Relaxed structures: amorphous Ga50In43Zn7 oxide

A learned potential made each cell by melting and quenching, and DFT then relaxed it at 0 K.

A cell of the glass, with its volume free (Ga20In18O60Zn3), relaxed in r2SCAN+rVV10:
101
Lattice="10.8201 0 0 0 10.8201 0 0 0 10.8201" pbc="T T T"
O 0.534 2.448 0.04
O 8.637 2.512 0.363
O 3.172 4.977 0.398
In 3.479 9.552 0.383
In 9.706 7.265 0.594
Zn 9.288 0.234 0.654
O 5.825 6.042 0.746
Ga 10.046 3.703 0.789
O 10.469 9.266 0.83
O 5.265 8.624 0.933
O 4.422 0.547 0.957
O 2.605 7.704 1.101
Ga 1.142 1.326 1.448
O 7.561 0.338 1.503
Ga 2.341 4.092 1.838
O 8.016 7.72 1.896
O 2.112 10.53 1.939
O 0.553 4.297 2.009
O 2.626 2.267 2.089
O 10.316 1.083 2.191
In 7.632 2.347 2.235
In 4.125 6.765 2.192
O 8.783 4.363 2.305
In 6.467 9.644 2.278
O 6.117 3.78 2.414
In 7.187 5.731 2.432
O 10.584 7.094 2.577
In 1.153 8.726 2.581
Ga 3.756 0.776 2.699
O 3.475 4.897 3.054
O 4.696 10.109 3.35
Ga 9.057 8.147 3.474
In 10.253 5.187 3.598
O 5.681 6.652 3.564
Ga 4.794 3.743 3.69
O 2.674 7.681 3.835
O 7.66 9.38 3.976
In 9.885 0.567 4.14
O 4.545 1.916 4.096
O 10.471 9.317 4.093
O 8.133 1.751 4.163
O 8.642 6.516 4.319
O 1.268 4.957 4.729
O 0.761 2.027 4.803
Zn 3.715 9.207 4.764
O 2.118 10.361 4.855
Ga 2.164 6.484 5.186
O 5.125 4.398 5.329
O 9.596 4.074 5.425
Ga 5.248 6.299 5.381
Ga 6.749 9.22 5.553
O 5.17 8.255 5.671
Ga 2.035 1.17 5.779
Ga 5.231 1.576 5.841
Ga 0.525 3.621 5.762
O 0.73 7.266 6.088
O 9.513 0.483 6.21
In 8.498 2.409 6.151
In 0.849 9.345 6.213
In 8.41 6.624 6.345
O 6.029 10.755 6.312
O 3.576 6.423 6.397
O 8.158 8.681 6.632
O 3.611 1.338 6.714
O 6.503 6.094 6.766
O 6.518 2.487 6.867
Zn 5.892 4.306 7.246
O 2.902 9.145 7.25
O 1.204 0.455 7.38
O 1.306 3.192 7.35
Ga 4.148 7.815 7.61
O 9.504 5.727 7.783
In 9.013 10.179 7.877
In 0.441 6.718 8.094
O 10.663 8.851 8.069
Ga 5.938 10.377 8.144
O 9.248 2.582 8.156
Ga 2.859 10.808 8.174
O 5.794 8.559 8.289
Ga 2.676 3.819 8.448
O 4.405 4.321 8.461
In 0.304 1.864 8.836
O 7.424 0.234 8.922
O 1.796 5.392 8.897
O 4.483 0.073 9.112
O 7.053 4.46 9.152
Ga 8.502 5.523 9.315
O 2.737 2.161 9.376
In 7.571 2.331 9.386
O 3.939 7.279 9.459
O 10.091 0.117 9.626
O 8.146 7.298 9.846
O 2.072 10.187 9.84
Ga 0.413 9.387 9.881
O 0.74 7.452 10.068
In 6.105 7.624 10.136
Ga 4.239 1.556 10.258
Ga 2.436 6.505 10.309
O 5.742 2.534 10.444
In 5.181 4.509 10.375
O 9.772 5.259 10.621

A cell of the glass, with its volume free (Ga21In17O60Zn3), relaxed in r2SCAN+rVV10:
101
Lattice="10.8124 0 0 0 10.8124 0 0 0 10.8124" pbc="T T T"
Ga 3.722 4.221 0.104
O 5.818 9.871 0.076
Ga 9.975 5.286 0.238
O 8.435 10.157 0.306
O 3.096 8.252 0.436
O 5.605 4.371 0.498
O 1.787 10.488 0.493
In 10.531 10.456 0.515
O 8.193 4.78 0.76
O 6.612 1.73 0.938
O 2.35 3.01 0.892
Ga 1.993 6.723 1.048
O 6.458 7.289 1.063
O 9.951 1.499 1.177
Ga 0.408 2.938 1.304
O 3.955 0.715 1.366
In 8.433 8.304 1.392
O 3.304 5.495 1.485
Ga 5.712 0.044 1.653
Ga 3.124 9.799 1.704
Ga 8.239 1.323 1.805
O 10.682 4.605 1.9
O 10.315 9.065 2.043
In 6.698 4.039 2.275
O 4.806 9.364 2.593
O 7.29 10.776 2.749
In 3.19 2.188 2.792
O 1.353 7.038 2.751
O 1.116 2.073 2.953
O 8.106 2.743 2.999
O 4.754 3.6 3.22
In 5.938 7.582 3.182
Ga 3.744 5.15 3.267
Ga 0.763 8.717 3.34
O 2.213 9.863 3.316
O 7.978 8.185 3.429
O 6.643 5.62 3.609
In 0.506 5.254 3.681
O 4.14 6.788 3.949
O 4.47 1.099 3.989
O 2.321 4.368 4.207
Ga 7.212 10.275 4.55
Ga 0.512 2.081 4.686
O 9.895 6.168 4.732
In 3.985 10.04 4.67
Ga 9.094 7.845 4.924
O 9.926 0.927 5.03
In 8.516 2.494 4.972
O 0.04 8.586 5.005
O 10.345 3.663 5.066
O 5.869 9.031 5.065
O 6.983 1.08 5.467
Zn 6.865 5.497 5.478
In 5.194 2.233 5.599
O 1.937 2.25 5.833
Ga 3.819 6.978 5.766
O 8.364 9.462 5.78
O 3.163 8.685 5.924
O 7.174 3.651 6.154
Ga 2.342 4.139 6.195
O 2.298 6.094 6.284
O 8.101 6.807 6.288
O 4.175 0.616 6.587
O 4.179 3.799 6.578
In 10.016 5.408 6.649
O 5.397 6.46 6.592
In 1.296 8.225 6.733
In 9.578 10.748 6.931
In 6.795 8.23 6.972
O 0.736 10.213 7.143
In 2.201 0.813 7.336
O 0.998 4.361 7.587
O 9.316 1.879 7.799
O 10.603 7.113 7.762
Ga 7.951 3.174 7.854
In 5.019 4.99 8.142
Zn 4.976 0.019 8.204
O 9.245 4.423 8.252
O 8.511 9.309 8.429
O 2.454 7.822 8.53
O 5.824 9.12 8.504
Ga 10.759 3.103 8.634
Zn 1.695 5.976 8.773
O 6.591 0.982 8.938
O 1.245 1.775 8.923
O 6.582 3.726 8.911
O 3.182 10.567 9.037
Ga 9.745 8.018 9.124
O 6.095 6.49 9.281
O 3.428 5.281 9.434
Ga 7.251 10.174 9.636
Ga 2.063 9.164 9.708
O 4.239 2.64 9.829
O 0.197 9.189 9.76
Ga 6.034 2.398 10.107
In 5.044 8.031 10.253
In 2.732 1.353 10.392
O 10.623 3.619 10.4
O 8.992 7.027 10.525
O 0.797 6.258 10.57
Ga 6.904 5.739 10.74

A cell of the glass, with its volume free (Ga20In18O60Zn3), relaxed in r2SCAN+rVV10:
101
Lattice="10.9289 0 0 0 10.9289 0 0 0 10.9289" pbc="T T T"
O 2.871 9.015 0.092
O 6.195 5.644 0.196
O 9.659 1.291 0.265
O 0.186 8.609 0.26
O 5.853 8.338 0.425
O 8.511 9.679 0.362
Ga 5.467 0.546 0.537
Ga 3.329 2.724 0.494
In 6.569 3.647 0.637
O 10.363 3.814 0.674
O 1.82 6.032 0.654
O 9.363 6.424 0.796
O 6.909 1.608 0.926
O 1.842 3.373 1.363
Ga 6.372 6.894 1.505
In 0.242 1.981 1.572
O 4.693 3.261 1.566
In 9.418 8.3 1.698
In 4.237 8.809 1.714
In 1.316 9.88 1.723
In 8.439 0.482 1.841
Ga 9.486 4.922 1.845
O 4.913 10.756 2.149
O 7.836 4.225 2.185
Ga 1.683 5.069 2.211
O 10.219 10.24 2.493
O 1.68 0.844 2.57
O 7.783 7.325 2.614
O 2.482 8.511 2.835
O 9.57 2.01 3.041
O 10.898 5.335 3.048
O 5.142 7.378 2.956
O 7.45 10.313 3.3
O 2.907 4.943 3.547
In 4.419 3.381 3.616
Ga 5.838 0.278 3.775
Ga 7.331 3.565 3.833
O 10.219 8.062 3.752
O 6.242 2.094 3.872
In 6.758 8.376 4.1
O 5.955 4.769 4.234
Zn 3.14 7.458 4.295
Ga 10.248 9.848 4.345
Ga 1.807 1.129 4.414
O 1.013 2.962 4.422
O 3.719 1.463 4.479
Ga 10.795 6.553 4.508
Ga 10.072 2.714 4.663
O 8.817 4.162 4.76
O 1.002 10.409 4.922
O 5.406 9.81 4.951
Ga 1.98 4.465 5.249
O 1.558 6.403 5.224
O 7.51 7.286 5.743
O 3.749 3.878 5.757
O 9.164 9.972 5.811
Ga 8.252 5.537 5.917
In 5.215 5.521 6.044
O 4.084 7.257 5.961
O 9.913 1.883 6.239
O 9.93 6.257 6.186
Ga 3.638 2.038 6.264
O 1.95 1.362 6.486
Zn 6.123 9.896 6.729
O 7.051 0.597 6.812
O 1.286 4.352 6.979
O 7.01 4.796 7.001
In 1.216 10.232 7.026
In 9.067 8.242 7.081
Ga 8.97 0.509 7.212
O 0.271 8.36 7.265
Zn 0.493 2.461 7.407
In 0.934 6.378 7.423
O 4.554 2.17 7.784
In 3.942 7.956 7.987
O 5.863 8.558 8.047
O 10.747 0.293 8.145
O 4.701 5.536 8.168
O 2.927 9.953 8.261
O 8.614 9.738 8.488
In 6.447 1.533 8.574
O 8.483 1.688 8.746
Ga 4.285 3.794 8.674
O 2.375 7.066 8.901
O 8.119 7.052 8.949
In 6.684 5.431 9.006
O 0.155 2.982 9.195
O 0.081 6.104 9.368
O 5.884 3.366 9.582
In 7.061 9.037 9.777
O 5.935 10.834 9.812
Ga 9.423 2.743 9.931
O 2.969 3.689 9.884
O 8.4 4.37 9.902
Ga 9.297 6.026 9.955
In 10.133 10.447 10.001
Ga 2.715 10.629 9.981
In 1.08 4.46 10.255
Ga 1.588 7.557 10.524
O 1.138 0.217 10.819
O 3.76 1.048 10.804

A cell of the glass, with its volume free (Ga21In17O60Zn3), relaxed in r2SCAN+rVV10:
101
Lattice="10.8469 0 0 0 10.8469 0 0 0 10.8469" pbc="T T T"
Ga 7.923 1.022 0.052
Zn 10.463 2.604 0.11
O 6.121 1.09 0.215
O 3.915 2.708 0.151
Zn 10.52 10.384 0.291
O 0.086 5.916 0.379
O 8.282 7.208 0.365
O 8.575 10.187 0.372
In 8.734 5.146 0.528
Ga 0.533 7.665 0.773
Ga 3.491 9.014 0.99
O 8.749 2.335 1.073
In 6.226 7.005 1.05
In 5.452 3.822 1.178
O 3.771 10.814 1.206
In 2.167 1.585 1.258
O 2.423 4.775 1.557
O 0.791 0.102 1.749
O 6.972 5.154 1.705
O 2.12 8.006 1.682
Ga 5.411 0.598 1.865
O 0.498 2.996 2.014
Ga 0.604 4.933 2.049
O 4.683 7.982 1.962
O 10.255 8.343 2.065
In 8.313 9.17 2.174
O 9.567 4.884 2.474
O 5.571 2.274 2.597
O 6.404 10.129 2.601
In 3.237 6.523 2.776
In 9.473 2.733 3.013
O 4.581 4.896 2.976
O 7.218 7.571 3.019
O 2.928 1.618 3.228
In 0.349 9.656 3.37
O 1.237 6.03 3.473
In 3.102 3.637 3.699
In 7.868 5.649 3.664
O 9.228 10.287 3.739
O 7.756 3.547 4.065
In 5.749 8.793 4.093
Ga 6.105 2.737 4.315
O 2.066 9.653 4.421
Ga 3.081 0.358 4.566
O 4.219 7.338 4.623
O 10.176 2.08 4.825
O 1.615 3.844 5.127
O 6.786 1.301 5.152
O 4.567 3.27 5.205
O 9.282 5.845 5.283
O 4.491 10.207 5.275
In 0.479 5.665 5.411
O 6.585 5.813 5.438
Ga 8.82 9.774 5.491
O 7.078 9.162 5.698
Zn 8.464 2.16 5.808
O 10.3 8.678 5.758
Ga 0.825 2.339 5.866
O 2.497 1.362 6
In 2.898 8.503 6.003
Ga 4.971 6.371 6.076
O 2.154 6.545 6.347
Ga 8.043 5.443 6.567
In 6.198 0.053 6.667
O 8.63 0.372 6.689
Ga 3.874 2.509 6.723
O 8.151 3.655 7.071
O 4.609 7.915 7.187
O 0.516 4.721 7.39
O 4.411 5.177 7.405
O 0.174 1.71 7.48
Ga 10.714 8.461 7.538
Ga 2.436 5.085 7.585
O 1.604 9.158 7.58
O 5.252 1.807 7.672
O 2.721 3.186 7.986
O 7.501 6.266 8.105
Ga 9.613 0.553 8.275
O 9.416 9.491 8.467
O 10.184 6.993 8.555
O 5.709 10.27 8.622
Ga 1.454 1.937 8.821
Ga 4.986 8.63 8.823
Ga 8.169 3.366 8.857
In 5.721 5.521 9.024
O 8.207 1.541 9.132
Ga 0.168 5.423 9.119
O 2.655 0.549 9.302
In 8.308 7.891 9.258
Ga 2.046 9.643 9.282
O 2.075 5.551 9.388
In 4.693 1.148 9.557
O 9.681 4.148 9.746
O 10.746 0.929 9.801
O 6.113 7.591 9.825
O 6.938 4.097 10.024
O 3.531 8.771 9.98
O 0.686 8.935 10.287
O 1.467 2.954 10.398
Ga 2.855 4.368 10.632
O 4.582 5.376 10.775

A cell of the glass, with its volume free (Ga20In18O59Zn2), relaxed in r2SCAN+rVV10:
99
Lattice="10.6699 0 0 0 10.6699 0 0 0 10.6699" pbc="T T T"
O 6.407 3.705 0.114
O 6.64 0.445 0.244
O 9.827 10.269 0.192
O 8.911 2.37 0.326
O 7.527 8.345 0.314
In 2.912 0.502 0.542
O 3.052 3.732 0.826
Ga 9.422 4.16 0.868
O 5.376 6.695 0.918
O 1.094 1.539 0.958
Ga 7.228 2.006 1.075
O 0.49 4.83 1.197
Ga 3.863 7.939 1.157
Ga 8.54 7.288 1.416
O 2.202 9.33 1.398
O 10.348 7.578 1.469
O 2.662 6.594 1.628
O 8.305 5.481 1.677
In 6.215 5.072 1.841
In 6.815 9.587 1.898
O 4.827 9.101 2.223
In 1.522 3.182 2.263
O 3.932 1.13 2.386
O 6.778 3.067 2.546
O 9.737 3.221 2.62
O 7.727 0.612 2.745
In 0.296 6.148 2.875
O 7.87 8.015 3.012
O 4.565 4.682 3.097
Zn 1.233 9.204 3.123
In 9.877 1.198 3.177
Ga 3.161 5.86 3.295
In 4.842 2.695 3.478
Ga 4.148 10.288 3.454
O 10.229 9.924 3.745
O 1.154 1.722 3.751
O 1.716 4.754 3.782
O 1.431 7.485 4.008
In 8.268 3.789 4.108
O 6.956 5.453 4.117
O 9.603 5.535 4.399
O 4.127 6.98 4.434
Ga 8.154 6.953 4.518
O 2.649 9.978 4.521
Ga 7.116 0.864 4.581
O 5.577 10.37 4.565
O 8.831 1.93 4.923
Ga 2.185 1.11 5.109
O 3.591 2.265 5.054
O 6.306 2.489 5.063
Ga 5.524 6.01 5.211
Ga 9.446 9.588 5.384
Zn 0.584 4.998 5.616
In 2.676 7.965 5.625
O 6.698 7.349 5.841
O 9.276 7.836 5.769
O 7.78 10.306 5.809
O 4.805 4.788 6.331
In 5.921 9.358 6.53
In 4.9 2.453 6.676
O 0.29 3.392 6.673
O 1.988 6.105 6.741
O 10.232 10.634 6.663
O 2.091 1.057 6.943
In 9.027 1.626 7.058
O 4.116 8.257 7.205
O 1.469 8.735 7.212
O 5.241 0.444 7.444
O 10.026 5.956 7.36
Ga 3.432 5.173 7.49
In 8.225 7.11 7.547
O 8.466 3.527 7.617
Ga 0.977 10.532 7.816
Ga 1.538 2.692 7.871
O 3.291 3.315 7.91
Ga 0.562 7.228 7.913
Ga 10.056 4.334 8.275
O 6.871 8.58 8.339
O 5.955 2.847 8.488
O 6.865 5.813 8.503
O 7.86 0.759 8.587
O 0.185 1.491 8.709
Ga 3.001 8.633 8.671
O 9.823 8.236 8.85
Ga 5.982 0.965 9.085
O 1.054 4.121 9.123
Ga 7.341 4.085 9.055
O 3.962 5.551 9.26
O 1.907 10.045 9.412
O 1.681 7.259 9.475
In 8.313 9.657 9.505
In 5.709 7.137 9.564
O 9.015 4.76 9.816
In 4.394 3.422 9.917
O 4.259 1.332 9.953
O 4.21 8.55 10.073
Ga 10.344 1.323 10.474
In 2.085 5.377 10.524
In 0.589 8.738 10.668

A cell of the glass, with its volume free (Ga21In17O60Zn3), relaxed in r2SCAN+rVV10:
101
Lattice="10.7729 0 0 0 10.7729 0 0 0 10.7729" pbc="T T T"
O 7.331 4.673 0.078
O 4.182 8.022 0.218
In 4.155 10.126 0.262
O 9.037 6.684 0.367
O 4.038 5.359 0.501
O 9.556 3.496 1.097
Ga 6.506 1.233 1.155
O 0.739 1.248 1.386
O 5.984 10.246 1.375
In 5.727 4.366 1.47
Ga 8.683 5.133 1.453
Ga 4.343 6.875 1.631
O 1.186 8.564 1.608
O 9.198 9.303 1.616
O 5.265 2.385 1.801
O 1.52 4.376 1.836
O 6.186 6.65 1.765
Zn 10.28 7.629 1.787
Ga 0.348 2.966 1.975
O 8.01 1.19 2.208
O 3.627 10.748 2.248
Ga 1.931 0.571 2.626
Ga 8.179 10.188 2.784
O 7.409 4.48 2.863
O 9.382 6.236 2.905
O 3.085 6.576 2.899
Ga 5.24 9.977 3.151
Ga 2.616 4.826 3.257
O 2.331 2.27 3.401
In 2.132 8.372 3.431
In 8.417 2.764 3.49
In 7.394 7.033 3.536
O 4.412 4.225 3.567
O 6.916 9.086 3.575
O 10.427 3.008 3.687
In 4.354 2.115 3.929
O 4.149 8.727 3.962
O 1.564 10.317 4.134
O 5.7 0.612 4.296
O 8.957 10.76 4.345
O 0.347 7.894 4.358
O 1.633 4.909 4.845
In 10.347 6.115 4.98
In 1.168 2.734 5.14
Zn 5.308 4.955 5.134
O 5.859 6.802 5.051
O 7.546 2.474 5.332
O 8.557 7.262 5.347
In 10.438 9.702 5.254
In 7.409 0.396 5.648
Ga 4.602 8.068 5.651
O 0.308 1.017 5.937
O 3.234 1.859 5.951
O 9.602 4.524 6.098
O 3.11 7.024 6.227
In 2.325 0.025 6.281
O 4.245 4.389 6.641
O 6.811 4.997 6.574
Ga 7.283 6.816 6.614
O 3.992 9.578 6.642
Ga 8.081 3.545 6.718
Ga 2.563 5.259 6.744
O 1 9.276 6.781
O 6.333 8.512 6.994
O 1.496 3.653 7.087
O 9.1 10.346 7.061
O 0.631 6.301 7.261
O 6.389 0.604 7.375
Ga 1.812 7.801 7.367
Ga 10.625 4.225 7.628
Ga 10.396 0.898 7.714
O 9.523 2.591 7.77
Ga 5.35 9.899 7.836
Zn 8.224 8.945 7.984
In 2.944 2.518 8.12
Ga 5.534 4.503 8.077
O 1.532 0.886 8.24
O 8.338 6.945 8.237
O 7.132 3.308 8.349
O 2.913 5.285 8.709
Ga 6.089 1.694 8.864
O 5.56 6.225 8.926
O 2.709 8.109 8.939
O 4.746 2.986 8.975
O 4.84 0.171 9.279
In 10.221 6.69 9.3
O 10.236 4.578 9.367
Ga 3.842 6.705 9.538
O 10.577 8.766 9.61
O 10.082 0.93 9.724
O 7.395 9.036 9.755
In 8.746 3.065 9.892
O 1.971 2.73 10.048
Ga 1.182 1.044 10.219
In 7.145 6.912 10.194
O 7.308 1.466 10.28
Ga 1.498 8.515 10.499
In 9.1 10.015 10.487
In 1.99 4.714 10.583
O 1.146 6.602 10.57
O 2.156 10.296 10.582
